Relaxed point defects in ScAl3N4 (Cm)

Each is one defect in a periodic cell, named by the atoms that it adds and removes. Nearby atoms may have rearranged, and its site needn't be the most stable one. Unless it was free, the lattice is the bulk crystal's, which may come from another functional.

One interstitial Be atom (Al24BeN32Sc8), relaxed in r2SCAN with the lattice free:
65
Lattice="2.6935 -6.3974 -4.9079 -2.6935 -6.3974 4.9079 -17.0256 0 9.7631" pbc="T T T"
Al 1.198 -8.093 -2.502
Al 1.198 -4.704 -2.502
N -1.8 -6.399 -1.026
Al -2.735 -7.996 -0.52
Al -2.735 -4.801 -0.52
N -5.804 -6.399 1.166
N -3.126 -11.18 1.421
N -3.128 -7.994 1.416
N -3.128 -4.804 1.416
N -3.126 -1.617 1.421
Al -4.083 -9.587 2.025
Al -4.114 -6.399 1.954
Al -4.083 -3.21 2.025
Al -1.382 -7.998 2.359
Al -7.223 -6.399 2.371
Al -1.382 -4.799 2.359
N -7.062 -11.202 3.388
N -7.124 -8.015 3.384
N -7.124 -4.782 3.384
N -7.062 -1.595 3.388
N -10.366 -7.995 3.834
N -4.66 -6.399 3.792
N -10.366 -4.802 3.834
N -4.526 -9.595 3.888
N -4.526 -3.202 3.888
Al -5.488 -8.015 4.365
Al -11.274 -6.399 4.355
Al -5.488 -4.782 4.365
Sc -2.807 -6.399 4.609
Sc -8.489 -11.175 4.886
Sc -8.556 -8 4.867
Sc -8.556 -4.797 4.867
Sc -8.489 -1.622 4.886
N -8.453 -9.58 6.114
N -8.418 -6.399 6.084
N -8.453 -3.217 6.114
N -14.288 -7.823 6.195
N -14.288 -4.975 6.195
N -11.647 -9.564 6.32
N -11.533 -6.399 6.304
N -11.647 -3.233 6.32
Al -12.597 -11.174 6.884
Al -6.755 -6.399 6.919
Al -12.597 -1.623 6.884
Al -12.532 -7.944 6.964
Be -14.355 -6.399 6.987
Al -12.532 -4.853 6.964
Al -9.912 -9.583 7.268
Al -9.853 -6.399 7.271
Al -9.912 -3.214 7.268
N -15.548 -6.399 8.198
N -15.606 -9.621 8.286
N -15.606 -3.176 8.286
N -13.002 -8.049 8.844
N -13.002 -4.748 8.844
Al -13.964 -9.616 9.295
Al -13.871 -6.399 9.317
Al -13.964 -3.182 9.295
Sc -16.983 -6.399 9.744
Sc -17.034 -9.756 9.782
Sc -17.034 -3.041 9.782
N -16.972 -8.051 10.925
N -16.972 -4.747 10.925
N -14.346 -6.399 11.217
N -18.245 -6.399 13.106
